Relaxed structures: P63/mmc PtSn(10-10) on I41/amd Sn(110)

4 cells of PtSn(10-10) on 7 of Sn(110), with [1-210] along [1-10]; the film is strained by +2.0% and +0.0% in the plane and −0.7% along its normal. The learned potential PET-MAD placed the film on the substrate, for up to three pairs of terminations. DFT then relaxed up to 6 Å on each side of the interface, with the rest of the substrate held and the rest of the film rigid, and the same atoms of each slab alone.

The interface (32 Pt and 74 Sn atoms), relaxed in r2SCAN+rVV10:
106
Lattice="0 8.254 0 -11.1485 4.127 0 0 0 38.4" pbc="T T F"
Sn -9.551 4.132 6.883
Sn -6.366 4.132 6.883
Sn -3.18 4.132 6.883
Sn -11.144 8.259 6.883
Sn -7.958 8.259 6.883
Sn -4.773 8.259 6.883
Sn -1.588 8.259 6.883
Sn -5.563 2.068 8.87
Sn -2.378 2.068 8.87
Sn -10.341 6.195 8.87
Sn -7.156 6.195 8.87
Sn -3.97 6.195 8.87
Sn -0.785 6.195 8.87
Sn -8.748 10.322 8.87
Sn -11.138 4.132 11.003
Sn -7.953 4.132 11.003
Sn -4.768 4.132 11.003
Sn -1.582 4.132 11.003
Sn -9.546 8.259 11.003
Sn -6.36 8.259 11.003
Sn -3.175 8.259 11.003
Sn -5.327 6.292 12.93
Sn -0.553 2.118 12.964
Sn -10.182 10.383 13.028
Sn -6.978 10.365 13.002
Sn -3.801 2.139 13.082
Sn -8.566 6.283 13.116
Sn -2.188 6.285 13.081
Sn -6.455 4.39 14.876
Sn -1.84 8.634 15.033
Sn -0.052 4.143 15.074
Sn -9.48 4.086 15.236
Sn -3.152 4.268 15.221
Sn -8.085 8.539 15.183
Sn -4.877 8.072 15.263
Sn -5.335 2.356 16.779
Sn -0.566 6.581 16.819
Sn -9.848 6.415 17.097
Sn -6.96 6.432 17.141
Sn -3.419 6.372 17.405
Sn -2.392 2.291 17.492
Sn -8.38 10.526 17.586
Sn -0.036 4.391 18.921
Sn -0.007 0.226 18.998
Sn -5.534 4.368 18.979
Sn -5.588 8.488 18.976
Pt -1.425 2.314 20.044
Pt -9.747 6.436 19.981
Pt -6.992 6.413 20.009
Pt -4.13 6.438 20.037
Pt -4.168 2.28 20.051
Pt -1.371 6.429 20.116
Pt -9.711 10.53 20.055
Pt -6.973 10.572 20.095
Sn -8.373 4.393 21.178
Sn -2.787 4.365 21.194
Sn -8.353 8.454 21.177
Sn -2.771 8.492 21.201
Sn -5.55 2.303 22.404
Sn -11.128 6.434 22.36
Sn -5.565 6.429 22.364
Sn -11.118 10.554 22.406
Pt -9.738 4.378 23.549
Pt -6.952 4.369 23.545
Pt -6.951 8.489 23.549
Pt -4.163 4.367 23.559
Pt -1.375 4.363 23.554
Pt -9.735 8.485 23.552
Pt -4.164 8.492 23.559
Pt -1.374 8.496 23.557
Sn -2.765 2.304 24.718
Sn -8.339 6.431 24.718
Sn -2.765 6.431 24.718
Sn -8.339 10.557 24.718
Sn -11.125 4.366 25.916
Sn -5.551 4.366 25.916
Sn -11.125 8.493 25.916
Sn -5.551 8.493 25.916
Pt -4.159 2.3 27.07
Pt -1.37 2.301 27.072
Pt -9.733 6.427 27.07
Pt -6.945 6.428 27.072
Pt -4.159 6.427 27.07
Pt -1.37 6.428 27.072
Pt -9.733 10.554 27.07
Pt -6.945 10.555 27.072
Sn -8.338 4.365 28.231
Sn -2.764 4.365 28.231
Sn -8.338 8.492 28.231
Sn -2.764 8.492 28.231
Sn -5.549 2.297 29.434
Sn -11.123 6.425 29.434
Sn -5.549 6.425 29.434
Sn -11.123 10.552 29.434
Pt -9.748 4.358 30.544
Pt -6.927 4.36 30.543
Pt -4.174 4.358 30.544
Pt -1.352 4.36 30.543
Pt -9.748 8.485 30.544
Pt -6.927 8.487 30.543
Pt -4.174 8.485 30.544
Pt -1.352 8.487 30.543
Sn -2.76 2.298 31.578
Sn -8.334 6.425 31.578
Sn -2.76 6.425 31.578
Sn -8.334 10.552 31.578

The strained slab of P63/mmc PtSn(10-10) alone (32 Pt and 32 Sn atoms), relaxed in r2SCAN+rVV10:
64
Lattice="0 8.254 0 -11.1485 4.127 0 0 0 25.6" pbc="T T F"
Sn -11.144 4.362 6.559
Sn -5.569 4.362 6.559
Sn -11.144 8.489 6.559
Sn -5.569 8.489 6.559
Pt -4.177 2.297 7.629
Pt -1.388 2.301 7.629
Pt -9.751 6.424 7.629
Pt -6.962 6.428 7.629
Pt -4.177 6.424 7.629
Pt -1.388 6.428 7.629
Pt -9.751 10.551 7.629
Pt -6.962 10.555 7.629
Sn -8.357 4.363 8.638
Sn -2.782 4.363 8.638
Sn -8.357 8.49 8.638
Sn -2.782 8.49 8.638
Sn -5.57 2.3 9.922
Sn -11.144 6.427 9.922
Sn -5.57 6.427 9.922
Sn -11.144 10.554 9.922
Pt -9.742 4.362 11.035
Pt -6.971 4.366 11.036
Pt -4.168 4.362 11.035
Pt -1.397 4.366 11.036
Pt -9.742 8.489 11.035
Pt -6.971 8.493 11.036
Pt -4.168 8.489 11.035
Pt -1.397 8.493 11.036
Sn -2.783 2.301 12.2
Sn -8.357 6.428 12.2
Sn -2.783 6.428 12.2
Sn -8.357 10.555 12.2
Sn -11.143 4.363 13.399
Sn -5.569 4.363 13.399
Sn -11.143 8.49 13.399
Sn -5.569 8.49 13.399
Pt -4.177 2.297 14.553
Pt -1.389 2.299 14.554
Pt -9.752 6.424 14.553
Pt -6.963 6.426 14.554
Pt -4.177 6.424 14.553
Pt -1.389 6.426 14.554
Pt -9.752 10.551 14.553
Pt -6.963 10.553 14.554
Sn -8.356 4.363 15.713
Sn -2.782 4.363 15.713
Sn -8.356 8.49 15.713
Sn -2.782 8.49 15.713
Sn -5.567 2.295 16.916
Sn -11.141 6.422 16.916
Sn -5.567 6.422 16.916
Sn -11.141 10.549 16.916
Pt -9.767 4.355 18.027
Pt -6.945 4.357 18.025
Pt -4.192 4.355 18.027
Pt -1.371 4.357 18.025
Pt -9.767 8.482 18.027
Pt -6.945 8.485 18.025
Pt -4.192 8.482 18.027
Pt -1.371 8.485 18.025
Sn -2.778 2.295 19.061
Sn -8.352 6.422 19.061
Sn -2.778 6.422 19.061
Sn -8.352 10.549 19.061
